Relaxed crystal structures

TiGeO4 (Cmcm), relaxed in HSE06:
{"group": "Cmcm", "cell": {"a": 5.443, "b": 8.26, "c": 6.214}, "sites": [["Ti", "4a", 0, 0, 0], ["Ge", "4c", 0, 0.3466, 0.25], ["O", "8f", 0, 0.2223, 0.0279], ["O", "8g", 0.2598, 0.4782, 0.25]]}

CeThO4 (R-3m), relaxed in PBEsol:
{"group": "R-3m", "cell": {"a": 3.879, "c": 18.956}, "sites": [["Ce", "3a", 0, 0, 0], ["Th", "3b", 0, 0, 0.5], ["O", "6c", 0, 0, 0.1236], ["O", "6c", 0, 0, 0.3734]]}

CeThO4 (I41/amd), relaxed in HSE06:
{"group": "I4_1/amd", "origin": 2, "cell": {"a": 5.491, "c": 10.974}, "sites": [["Ce", "4a", 0, 0.75, 0.125], ["Th", "4b", 0, 0.25, 0.375], ["O", "16f", 0.2439, 0, 0]]}

CeThO4 (Cmmm), relaxed in HSE06:
{"group": "Cmmm", "cell": {"a": 7.28, "b": 7.349, "c": 3.657}, "sites": [["Ce", "2a", 0, 0, 0], ["Th", "2c", 0.5, 0, 0.5], ["O", "4g", 0.3068, 0, 0], ["O", "4j", 0, 0.1832, 0.5]]}
